Relaxed point defects in CsSmS2 (P63/mmc)

Each is one defect in a periodic cell, named by the atoms that it adds and removes. Nearby atoms may have rearranged, and its site needn't be the most stable one. Unless it was free, the lattice is the bulk crystal's, which may come from another functional.

Sm in place of one Cs atom (Cs13S28Sm15, charge +1, atomic moments summing to 0.4 μB), loosely relaxed in r2SCAN:
56
Lattice="8.3438 7.226 0 -2.086 10.839 0 0 0 16.153" pbc="T T T"
Sm 0.009 7.205 0.015
Sm 4.19 7.233 0.022
Sm 2.075 10.841 0.02
Sm 0.002 0.007 0.055
Sm 2.077 3.607 0.057
Sm 6.269 10.828 0.058
S 4.2 4.815 1.482
S 2.095 8.426 1.491
S 4.162 12.056 1.486
S 6.254 15.628 1.479
S 0.004 4.758 1.621
S 6.321 8.456 1.64
S -0.052 12.067 1.634
Cs 6.253 5.943 3.977
Cs 2.157 6.052 3.974
Cs 0.009 9.547 3.97
Cs 4.116 9.677 3.991
Cs 2.134 13.28 3.996
Cs 6.205 13.276 3.981
Sm 0.002 2.379 4.81
S 0.002 4.595 6.311
S 6.372 8.509 6.369
S -0.11 12.117 6.37
S 2.073 8.439 6.53
S 4.186 4.832 6.562
S 4.176 12.057 6.559
S 6.269 15.662 6.555
Sm 4.167 7.222 8.011
Sm 8.331 7.241 8.026
Sm 2.102 10.839 8.003
Sm 4.181 14.47 8.043
Sm 2.121 3.626 8.072
Sm 0.006 7.331 8.054
Sm 6.217 10.869 8.076
S -0.003 2.421 9.51
S 2.082 6.025 9.476
S 6.247 6.046 9.526
S 0 9.633 9.519
S 4.166 9.637 9.49
S 2.054 13.225 9.507
S 6.307 13.24 9.502
Cs 0.02 4.815 12.131
Cs 4.168 4.824 12.12
Cs 2.093 8.431 12.131
Cs 6.258 8.448 12.122
Cs -0.019 12.03 12.125
Cs 4.168 12.039 12.125
Cs 6.259 15.663 12.116
S 0.001 2.405 14.691
S 2.095 6.012 14.681
S 6.263 6.05 14.659
S -0.007 9.633 14.685
S 4.177 9.638 14.685
S 2.05 13.233 14.658
S 6.281 13.222 14.657
Sm 4.172 14.444 16.115

One Cs vacancy (Cs31S64Sm32, charge -1), relaxed in r2SCAN:
127
Lattice="0 0 16.153 16.6877 0 0 8.3438 14.452 0" pbc="T T T"
Sm 16.687 0.018 -0.001
Sm 6.25 3.609 0.001
Sm 10.436 3.609 0.001
Sm 14.616 3.604 0
Sm 18.758 3.605 0
Sm 8.343 7.226 0.003
Sm 12.523 7.222 0.001
Sm 20.851 7.223 0.001
Sm 10.43 10.847 0.001
Sm 14.603 10.84 0.009
Sm 18.771 10.841 0.009
Sm 22.945 10.848 0.001
Sm 16.687 14.45 0.009
S 2.092 1.2 1.436
S 14.594 1.2 1.436
S 16.687 4.825 1.437
S 6.249 1.205 1.5
S 10.437 1.205 1.499
S 4.168 4.816 1.489
S 8.343 4.816 1.495
S 12.518 4.815 1.488
S 6.256 8.431 1.495
S 10.43 8.43 1.495
S 14.604 8.423 1.499
S 18.77 8.424 1.499
S 8.344 12.046 1.489
S 12.51 12.049 1.5
S 16.687 12.043 1.512
S 20.864 12.05 1.5
Cs 4.022 2.4 4.038
Cs 8.343 2.409 4.038
Cs 12.664 2.399 4.037
Cs 14.684 5.898 4.037
Cs 18.691 5.898 4.038
Cs 6.244 6.015 4.038
Cs 10.442 6.014 4.038
Cs 8.344 9.65 4.038
Cs 12.515 9.634 4.038
Cs 16.687 9.617 4.038
Cs 20.859 9.635 4.038
Cs 14.585 13.257 4.038
Cs 18.789 13.257 4.037
Cs 10.364 13.381 4.038
Cs 23.012 13.381 4.037
S 2.092 1.2 6.639
S 6.249 1.205 6.576
S 10.437 1.205 6.576
S 14.595 1.2 6.639
S 4.168 4.816 6.587
S 8.343 4.816 6.58
S 12.518 4.815 6.587
S 16.687 4.825 6.639
S 6.257 8.431 6.58
S 10.43 8.43 6.58
S 14.604 8.422 6.576
S 18.77 8.423 6.576
S 8.344 12.046 6.587
S 12.511 12.049 6.576
S 16.687 12.043 6.563
S 20.864 12.05 6.576
Sm 4.16 0.007 8.087
Sm 12.527 0.007 8.087
Sm 16.687 0.018 8.076
Sm 6.25 3.609 8.074
Sm 10.436 3.609 8.074
Sm 14.616 3.604 8.075
Sm 18.758 3.604 8.075
Sm 8.344 7.226 8.073
Sm 12.523 7.222 8.074
Sm 16.687 7.213 8.087
Sm 20.852 7.223 8.074
Sm 10.43 10.847 8.074
Sm 14.603 10.84 8.066
Sm 18.772 10.84 8.067
Sm 22.945 10.847 8.074
Sm 16.687 14.45 8.066
S 4.183 2.414 9.592
S 8.343 2.405 9.568
S 12.504 2.414 9.592
S 16.688 2.409 9.604
S 6.26 6.024 9.572
S 10.427 6.023 9.572
S 14.592 6.03 9.592
S 18.783 6.03 9.592
S 8.344 9.633 9.572
S 12.52 9.638 9.568
S 16.688 9.646 9.57
S 20.855 9.638 9.568
S 10.432 13.236 9.592
S 14.61 13.243 9.57
S 18.764 13.244 9.57
S 22.944 13.236 9.592
Cs 2.088 1.203 12.114
Cs 6.265 1.192 12.114
Cs 10.421 1.193 12.114
Cs 14.599 1.203 12.114
Cs 4.171 4.818 12.114
Cs 8.343 4.811 12.114
Cs 12.515 4.817 12.114
Cs 16.687 4.821 12.114
Cs 6.252 8.434 12.114
Cs 10.435 8.433 12.114
Cs 14.608 8.443 12.114
Cs 18.767 8.443 12.114
Cs 8.344 12.043 12.114
Cs 12.529 12.043 12.114
Cs 16.686 12.043 12.114
Cs 20.845 12.043 12.114
S 4.183 2.414 14.637
S 12.504 2.414 14.637
S 16.687 2.409 14.625
S 14.592 6.03 14.637
S 18.783 6.03 14.636
S 10.432 13.236 14.637
S 22.943 13.236 14.637
S 8.343 2.405 14.661
S 6.259 6.024 14.657
S 10.427 6.023 14.657
S 8.344 9.633 14.657
S 12.52 9.638 14.661
S 16.687 9.646 14.658
S 20.855 9.638 14.661
S 14.61 13.243 14.658
S 18.764 13.244 14.658
Sm 4.16 0.007 16.141
Sm 12.527 0.007 16.141
Sm 16.687 7.213 16.141
